Relaxed structures from a DFT study of the etch step (*O)(*Si)(*SiH)SiF + HF(g) + H2O(g) → (*Si)(*SiH)SiF2···*OH + H2O(g) (HF adding across the Si-O back bond, with H2O as the proton's relay; O inserted in one of its back bonds) on Si(100)-(2×1), with one H on each dimer atom

They can include metastable forms, forms that only their symmetry keeps from distorting, and reference structures, such as a clean host or a free molecule. Many lattices were held, and may come from another functional. Learned potentials proposed many of the starting structures, and made any amorphous part.

A slab (2 F, 26 H, 2 O and 56 Si atoms), relaxed in r2SCAN+rVV10 with the first 32 atoms held:
86
Lattice="10.8715 0 0 0 10.8715 0 0 0 25" pbc="T T F"
H 0.806 0.806 6.005
H 6.239 0.804 6
H 1.912 1.912 6.005
H 7.35 1.914 6
H 3.524 3.524 6.005
H 8.957 3.522 6
H 4.63 4.63 6.005
H 10.068 4.632 6
H 0.804 6.239 6
H 6.242 6.242 6.005
H 7.348 7.348 6.005
H 1.914 7.35 6
H 3.522 8.957 6
H 8.959 8.959 6.005
H 4.632 10.068 6
H 10.066 10.066 6.005
Si 0 0 6.928
Si 5.436 0 6.928
Si 2.718 2.718 6.928
Si 8.154 2.718 6.928
Si 0 5.436 6.928
Si 5.436 5.436 6.928
Si 2.718 8.154 6.928
Si 8.154 8.154 6.928
Si 4.077 1.359 8.287
Si 9.513 1.359 8.287
Si 1.359 4.077 8.287
Si 6.795 4.077 8.287
Si 4.077 6.795 8.287
Si 9.513 6.795 8.287
Si 1.359 9.513 8.287
Si 6.795 9.513 8.287
Si 8.126 0.024 9.64
Si 5.45 2.697 9.645
Si 10.858 2.737 9.64
Si 8.172 5.415 9.627
Si 2.698 5.455 9.644
Si 0.032 8.12 9.638
Si 5.409 8.182 9.644
Si 2.736 10.862 9.655
Si 4.077 4.084 10.932
Si 6.802 6.798 10.902
Si 9.521 9.51 10.892
Si 1.372 1.388 10.95
Si 9.497 4.064 11.048
Si 6.778 1.354 11.079
Si 1.362 6.779 11.087
Si 4.071 9.517 11.09
Si 5.471 5.426 12.223
Si 8.156 8.166 12.21
Si 0.011 10.853 12.211
Si 2.722 2.767 12.303
Si 5.414 0.016 12.503
Si 8.159 2.703 12.455
Si 10.829 5.422 12.451
Si 2.72 8.143 12.487
Si 9.55 1.221 13.675
Si 6.761 4.142 13.71
Si 4.24 6.763 13.693
Si 9.436 6.881 13.695
Si 6.88 9.446 13.703
Si 1.294 9.589 13.716
Si 3.992 1.46 13.783
Si 1.251 3.93 13.754
Si 0.408 2.102 14.944
Si 7.677 5.942 14.928
Si 6.004 7.669 14.928
Si 10.373 8.655 14.922
Si 8.654 10.339 14.928
Si 2.19 0.494 14.975
Si 5.048 3.188 15.004
O 2.001 4.799 14.977
Si 3.606 5.09 15.195
H 10.854 2.521 16.31
H 5.541 2.768 16.344
H 8.067 5.567 16.319
H 5.594 8.038 16.313
H 10.745 8.261 16.314
H 8.286 10.743 16.316
H 2.542 0.068 16.355
F 3.688 5.662 16.699
H 1.141 4.937 16.819
F 2.765 2.777 17.117
H 2.139 3.441 17.451
O 1.181 4.629 17.74
H 1.721 5.294 18.185

A slab (2 F, 26 H, 2 O and 56 Si atoms), relaxed in r2SCAN+rVV10 with the first 32 atoms held:
86
Lattice="10.8715 0 0 0 10.8715 0 0 0 25" pbc="T T F"
H 0.806 0.806 6.005
H 6.239 0.804 6
H 1.912 1.912 6.005
H 7.35 1.914 6
H 3.524 3.524 6.005
H 8.957 3.522 6
H 4.63 4.63 6.005
H 10.068 4.632 6
H 0.804 6.239 6
H 6.242 6.242 6.005
H 7.348 7.348 6.005
H 1.914 7.35 6
H 3.522 8.957 6
H 8.959 8.959 6.005
H 4.632 10.068 6
H 10.066 10.066 6.005
Si 0 0 6.928
Si 5.436 0 6.928
Si 2.718 2.718 6.928
Si 8.154 2.718 6.928
Si 0 5.436 6.928
Si 5.436 5.436 6.928
Si 2.718 8.154 6.928
Si 8.154 8.154 6.928
Si 4.077 1.359 8.287
Si 9.513 1.359 8.287
Si 1.359 4.077 8.287
Si 6.795 4.077 8.287
Si 4.077 6.795 8.287
Si 9.513 6.795 8.287
Si 1.359 9.513 8.287
Si 6.795 9.513 8.287
Si 8.131 0.022 9.64
Si 5.455 2.694 9.642
Si 10.862 2.733 9.636
Si 8.152 5.425 9.621
Si 2.698 5.456 9.642
Si 0.035 8.122 9.639
Si 5.407 8.182 9.648
Si 2.741 10.857 9.667
Si 4.099 4.099 10.92
Si 6.788 6.797 10.919
Si 9.528 9.512 10.897
Si 1.38 1.398 10.962
Si 9.469 4.054 11.011
Si 6.779 1.345 11.078
Si 1.375 6.793 11.087
Si 4.063 9.494 11.109
Si 8.151 8.174 12.209
Si 0.029 10.846 12.222
Si 2.758 2.789 12.299
Si 5.455 5.433 12.253
Si 8.166 2.693 12.447
Si 10.78 5.438 12.377
Si 5.416 0.006 12.498
Si 2.768 8.082 12.54
Si 1.195 3.946 13.642
Si 9.56 1.219 13.681
Si 6.787 4.143 13.697
Si 9.431 6.879 13.687
Si 6.86 9.425 13.713
Si 1.329 9.576 13.719
Si 4.024 1.479 13.782
Si 4.178 6.604 13.813
Si 0.433 2.133 14.924
O 1.853 5.03 14.851
Si 7.678 5.944 14.927
Si 5.965 7.633 14.924
Si 10.378 8.661 14.9
Si 8.645 10.333 14.927
Si 2.209 0.516 14.953
Si 5.127 3.17 15.016
Si 3.507 4.896 15.537
H 1.197 5.19 15.649
H 0.04 2.581 16.29
H 5.661 2.622 16.299
H 8.089 5.563 16.311
H 5.64 8.03 16.324
H 10.733 8.265 16.308
H 8.303 10.725 16.325
H 2.55 0.149 16.358
F 2.853 3.793 16.63
F 3.619 6.026 16.697
O 0.462 5.478 16.896
H 0.288 6.428 16.98
H 1.107 5.247 17.58

A slab (2 F, 26 H, 2 O and 56 Si atoms), relaxed in r2SCAN+rVV10 with the first 32 atoms held:
86
Lattice="10.8715 0 0 0 10.8715 0 0 0 25" pbc="T T F"
H 0.806 0.806 6.005
H 6.239 0.804 6
H 1.912 1.912 6.005
H 7.35 1.914 6
H 3.524 3.524 6.005
H 8.957 3.522 6
H 4.63 4.63 6.005
H 10.068 4.632 6
H 0.804 6.239 6
H 6.242 6.242 6.005
H 7.348 7.348 6.005
H 1.914 7.35 6
H 3.522 8.957 6
H 8.959 8.959 6.005
H 4.632 10.068 6
H 10.066 10.066 6.005
Si 0 0 6.928
Si 5.436 0 6.928
Si 2.718 2.718 6.928
Si 8.154 2.718 6.928
Si 0 5.436 6.928
Si 5.436 5.436 6.928
Si 2.718 8.154 6.928
Si 8.154 8.154 6.928
Si 4.077 1.359 8.287
Si 9.513 1.359 8.287
Si 1.359 4.077 8.287
Si 6.795 4.077 8.287
Si 4.077 6.795 8.287
Si 9.513 6.795 8.287
Si 1.359 9.513 8.287
Si 6.795 9.513 8.287
Si 8.13 0.022 9.639
Si 5.451 2.698 9.643
Si 10.858 2.737 9.639
Si 8.174 5.415 9.629
Si 2.697 5.457 9.645
Si 0.031 8.121 9.641
Si 5.408 8.178 9.643
Si 2.735 10.859 9.655
Si 1.369 1.385 10.948
Si 4.082 4.089 10.928
Si 6.801 6.796 10.904
Si 9.523 9.51 10.898
Si 6.78 1.351 11.073
Si 9.509 4.072 11.051
Si 1.365 6.784 11.092
Si 4.06 9.502 11.088
Si 5.465 5.433 12.23
Si 8.155 8.162 12.211
Si 0.019 10.847 12.219
Si 2.724 2.768 12.287
Si 8.167 2.705 12.441
Si 10.839 5.433 12.466
Si 2.715 8.137 12.51
Si 5.413 10.869 12.48
Si 9.539 1.22 13.666
Si 3.99 1.436 13.745
Si 6.777 4.144 13.695
Si 4.232 6.752 13.722
Si 9.434 6.887 13.708
Si 6.863 9.435 13.696
Si 1.28 9.575 13.744
Si 1.265 3.925 13.753
Si 0.404 2.104 14.925
Si 7.675 5.94 14.934
Si 5.998 7.663 14.944
Si 10.336 8.679 14.939
Si 8.621 10.352 14.914
Si 2.19 0.495 14.96
Si 5.076 3.14 14.953
O 2.038 4.719 15.021
Si 3.648 5.036 15.195
F 2.496 7.957 16.091
H 0.022 2.547 16.301
H 5.537 2.707 16.306
H 8.067 5.552 16.321
H 5.605 8.036 16.33
H 10.642 8.322 16.349
H 8.247 10.767 16.297
H 2.558 0.141 16.36
H 1.176 5.538 16.555
H 1.941 7.339 16.594
F 3.798 5.456 16.744
O 1.096 6.21 17.256
H 1.647 5.868 17.97

A slab (2 F, 26 H, 2 O and 56 Si atoms), relaxed in r2SCAN+rVV10 with the first 32 atoms held:
86
Lattice="10.8715 0 0 0 10.8715 0 0 0 25" pbc="T T F"
H 0.806 0.806 6.005
H 6.239 0.804 6
H 1.912 1.912 6.005
H 7.35 1.914 6
H 3.524 3.524 6.005
H 8.957 3.522 6
H 4.63 4.63 6.005
H 10.068 4.632 6
H 0.804 6.239 6
H 6.242 6.242 6.005
H 7.348 7.348 6.005
H 1.914 7.35 6
H 3.522 8.957 6
H 8.959 8.959 6.005
H 4.632 10.068 6
H 10.066 10.066 6.005
Si 0 0 6.928
Si 5.436 0 6.928
Si 2.718 2.718 6.928
Si 8.154 2.718 6.928
Si 0 5.436 6.928
Si 5.436 5.436 6.928
Si 2.718 8.154 6.928
Si 8.154 8.154 6.928
Si 4.077 1.359 8.287
Si 9.513 1.359 8.287
Si 1.359 4.077 8.287
Si 6.795 4.077 8.287
Si 4.077 6.795 8.287
Si 9.513 6.795 8.287
Si 1.359 9.513 8.287
Si 6.795 9.513 8.287
Si 8.129 0.022 9.64
Si 5.451 2.698 9.643
Si 10.859 2.738 9.639
Si 8.175 5.415 9.629
Si 2.697 5.457 9.645
Si 0.031 8.121 9.641
Si 5.408 8.179 9.643
Si 2.735 10.859 9.654
Si 1.369 1.384 10.946
Si 4.083 4.089 10.928
Si 6.801 6.796 10.904
Si 9.523 9.51 10.899
Si 6.779 1.352 11.073
Si 9.51 4.074 11.051
Si 1.365 6.785 11.092
Si 4.058 9.502 11.088
Si 5.465 5.434 12.231
Si 8.152 8.165 12.212
Si 0.019 10.848 12.22
Si 2.725 2.767 12.285
Si 8.166 2.708 12.439
Si 5.408 0 12.479
Si 10.842 5.434 12.468
Si 2.715 8.136 12.511
Si 9.537 1.223 13.664
Si 3.99 1.441 13.748
Si 6.775 4.142 13.696
Si 4.226 6.744 13.724
Si 9.433 6.888 13.707
Si 6.854 9.435 13.695
Si 1.284 9.579 13.745
Si 1.267 3.92 13.751
Si 0.4 2.103 14.925
Si 7.67 5.944 14.929
Si 5.988 7.664 14.944
Si 10.326 8.694 14.927
Si 8.608 10.361 14.909
Si 2.191 0.498 14.964
Si 5.078 3.142 14.961
O 2.043 4.696 15.023
Si 3.645 5.036 15.208
F 2.442 7.875 16.076
H 0.018 2.552 16.298
H 5.549 2.698 16.306
H 8.07 5.561 16.318
H 5.599 8.035 16.332
H 8.242 10.77 16.296
H 2.557 0.139 16.362
H 10.617 8.365 16.35
H 1.156 5.421 16.594
H 1.892 7.26 16.589
F 3.787 5.471 16.743
H 0.061 6.372 17.128
O 0.995 6.15 17.218

A slab (2 F, 26 H, 2 O and 56 Si atoms), relaxed in r2SCAN+rVV10 with the first 32 atoms held:
86
Lattice="10.8715 0 0 0 10.8715 0 0 0 25" pbc="T T F"
H 0.806 0.806 6.005
H 6.239 0.804 6
H 1.912 1.912 6.005
H 7.35 1.914 6
H 3.524 3.524 6.005
H 8.957 3.522 6
H 4.63 4.63 6.005
H 10.068 4.632 6
H 0.804 6.239 6
H 6.242 6.242 6.005
H 7.348 7.348 6.005
H 1.914 7.35 6
H 3.522 8.957 6
H 8.959 8.959 6.005
H 4.632 10.068 6
H 10.066 10.066 6.005
Si 0 0 6.928
Si 5.436 0 6.928
Si 2.718 2.718 6.928
Si 8.154 2.718 6.928
Si 0 5.436 6.928
Si 5.436 5.436 6.928
Si 2.718 8.154 6.928
Si 8.154 8.154 6.928
Si 4.077 1.359 8.287
Si 9.513 1.359 8.287
Si 1.359 4.077 8.287
Si 6.795 4.077 8.287
Si 4.077 6.795 8.287
Si 9.513 6.795 8.287
Si 1.359 9.513 8.287
Si 6.795 9.513 8.287
Si 8.127 0.024 9.64
Si 5.449 2.698 9.646
Si 10.858 2.736 9.64
Si 8.173 5.415 9.627
Si 2.698 5.455 9.644
Si 0.032 8.119 9.638
Si 5.409 8.182 9.644
Si 2.737 10.862 9.655
Si 4.076 4.084 10.933
Si 6.801 6.797 10.901
Si 9.522 9.508 10.891
Si 1.373 1.388 10.95
Si 9.496 4.064 11.047
Si 6.777 1.353 11.078
Si 1.362 6.778 11.088
Si 4.07 9.515 11.09
Si 5.471 5.426 12.224
Si 8.155 8.165 12.208
Si 0.014 10.849 12.209
Si 2.721 2.768 12.304
Si 10.827 5.421 12.45
Si 5.414 0.015 12.502
Si 8.158 2.702 12.452
Si 2.722 8.141 12.488
Si 9.549 1.219 13.669
Si 6.759 4.139 13.71
Si 4.241 6.761 13.696
Si 9.436 6.881 13.692
Si 6.88 9.446 13.702
Si 1.296 9.586 13.718
Si 3.993 1.459 13.781
Si 1.252 3.936 13.757
Si 0.409 2.099 14.935
Si 7.675 5.942 14.923
Si 6.003 7.67 14.929
Si 10.373 8.653 14.922
Si 8.656 10.338 14.925
Si 2.192 0.492 14.974
Si 5.045 3.188 15.003
O 2.001 4.81 14.971
Si 3.605 5.091 15.201
H 10.835 2.494 16.303
H 5.539 2.762 16.341
H 8.07 5.566 16.314
H 5.598 8.037 16.315
H 10.743 8.257 16.314
H 8.286 10.743 16.312
H 2.541 0.077 16.359
F 3.691 5.654 16.699
H 1.156 5.057 16.867
F 2.753 2.826 17.109
H 2.132 3.486 17.451
O 1.129 4.649 17.746
H 0.226 4.331 17.854

A slab (2 F, 26 H, 2 O and 56 Si atoms), relaxed in r2SCAN+rVV10 with the first 32 atoms held:
86
Lattice="10.8715 0 0 0 10.8715 0 0 0 25" pbc="T T F"
H 0.806 0.806 6.005
H 6.239 0.804 6
H 1.912 1.912 6.005
H 7.35 1.914 6
H 3.524 3.524 6.005
H 8.957 3.522 6
H 4.63 4.63 6.005
H 10.068 4.632 6
H 0.804 6.239 6
H 6.242 6.242 6.005
H 7.348 7.348 6.005
H 1.914 7.35 6
H 3.522 8.957 6
H 8.959 8.959 6.005
H 4.632 10.068 6
H 10.066 10.066 6.005
Si 0 0 6.928
Si 5.436 0 6.928
Si 2.718 2.718 6.928
Si 8.154 2.718 6.928
Si 0 5.436 6.928
Si 5.436 5.436 6.928
Si 2.718 8.154 6.928
Si 8.154 8.154 6.928
Si 4.077 1.359 8.287
Si 9.513 1.359 8.287
Si 1.359 4.077 8.287
Si 6.795 4.077 8.287
Si 4.077 6.795 8.287
Si 9.513 6.795 8.287
Si 1.359 9.513 8.287
Si 6.795 9.513 8.287
Si 8.126 0.024 9.64
Si 5.45 2.697 9.645
Si 10.858 2.736 9.641
Si 8.173 5.414 9.628
Si 2.698 5.454 9.644
Si 0.032 8.12 9.639
Si 5.409 8.182 9.644
Si 2.736 10.862 9.655
Si 4.077 4.083 10.932
Si 6.801 6.797 10.902
Si 9.521 9.509 10.893
Si 1.372 1.387 10.951
Si 9.498 4.064 11.05
Si 6.778 1.354 11.079
Si 1.361 6.777 11.088
Si 4.07 9.516 11.09
Si 5.47 5.425 12.224
Si 8.156 8.164 12.21
Si 0.011 10.852 12.212
Si 2.723 2.766 12.303
Si 5.414 0.015 12.503
Si 8.159 2.702 12.456
Si 10.83 5.421 12.454
Si 2.719 8.142 12.488
Si 9.548 1.219 13.677
Si 6.76 4.14 13.71
Si 4.237 6.759 13.695
Si 9.436 6.88 13.696
Si 6.879 9.445 13.702
Si 1.294 9.588 13.717
Si 3.992 1.458 13.784
Si 1.252 3.926 13.757
Si 0.409 2.099 14.946
Si 7.675 5.941 14.928
Si 6.002 7.668 14.927
Si 10.372 8.654 14.923
Si 8.652 10.337 14.929
Si 2.191 0.491 14.976
Si 5.051 3.184 15.006
O 2.003 4.785 14.984
Si 3.606 5.085 15.198
H 10.858 2.522 16.311
H 5.548 2.76 16.344
H 8.065 5.568 16.319
H 5.594 8.038 16.312
H 10.744 8.261 16.315
H 8.283 10.74 16.316
H 2.544 0.06 16.355
F 3.691 5.657 16.702
H 1.129 4.883 16.869
F 2.793 2.723 17.142
H 2.176 3.394 17.476
O 1.234 4.589 17.788
H 1.81 5.258 18.178

A slab (2 F, 24 H, 1 O and 56 Si atoms), relaxed in r2SCAN+rVV10 with the first 32 atoms held:
83
Lattice="10.8715 0 0 0 10.8715 0 0 0 25" pbc="T T F"
H 0.806 0.806 6.005
H 6.239 0.804 6
H 1.912 1.912 6.005
H 7.35 1.914 6
H 3.524 3.524 6.005
H 8.957 3.522 6
H 4.63 4.63 6.005
H 10.068 4.632 6
H 0.804 6.239 6
H 6.242 6.242 6.005
H 7.348 7.348 6.005
H 1.914 7.35 6
H 3.522 8.957 6
H 8.959 8.959 6.005
H 4.632 10.068 6
H 10.066 10.066 6.005
Si 0 0 6.928
Si 5.436 0 6.928
Si 2.718 2.718 6.928
Si 8.154 2.718 6.928
Si 0 5.436 6.928
Si 5.436 5.436 6.928
Si 2.718 8.154 6.928
Si 8.154 8.154 6.928
Si 4.077 1.359 8.287
Si 9.513 1.359 8.287
Si 1.359 4.077 8.287
Si 6.795 4.077 8.287
Si 4.077 6.795 8.287
Si 9.513 6.795 8.287
Si 1.359 9.513 8.287
Si 6.795 9.513 8.287
Si 8.131 0.022 9.638
Si 5.456 2.691 9.639
Si 10.864 2.734 9.637
Si 8.155 5.423 9.627
Si 2.697 5.458 9.641
Si 0.032 8.124 9.636
Si 5.407 8.18 9.648
Si 2.741 10.857 9.67
Si 4.102 4.099 10.912
Si 6.784 6.795 10.922
Si 9.526 9.512 10.896
Si 1.379 1.4 10.967
Si 9.484 4.057 11.019
Si 6.779 1.344 11.075
Si 1.374 6.799 11.082
Si 4.062 9.488 11.11
Si 8.15 8.17 12.208
Si 0.026 10.846 12.222
Si 2.776 2.789 12.298
Si 5.443 5.433 12.256
Si 8.169 2.694 12.439
Si 10.792 5.456 12.392
Si 2.758 8.083 12.542
Si 5.418 10.869 12.493
Si 1.208 3.943 13.633
Si 9.538 1.205 13.677
Si 6.792 4.143 13.685
Si 9.429 6.889 13.696
Si 6.847 9.406 13.711
Si 1.313 9.572 13.723
Si 4.031 1.467 13.778
Si 4.131 6.57 13.822
Si 2.21 0.51 14.949
Si 0.426 2.12 14.893
Si 7.671 5.942 14.923
Si 5.935 7.612 14.922
Si 10.377 8.656 14.926
Si 8.631 10.315 14.931
Si 5.164 3.135 15.01
O 1.816 4.955 15.006
Si 3.566 4.838 15.601
H 1.277 4.689 15.776
H 0.064 2.633 16.252
H 5.715 2.571 16.278
H 8.078 5.552 16.305
H 5.63 8.028 16.319
H 10.738 8.253 16.317
H 8.278 10.729 16.32
H 2.54 0.16 16.36
F 2.923 3.733 16.682
F 3.819 5.942 16.745
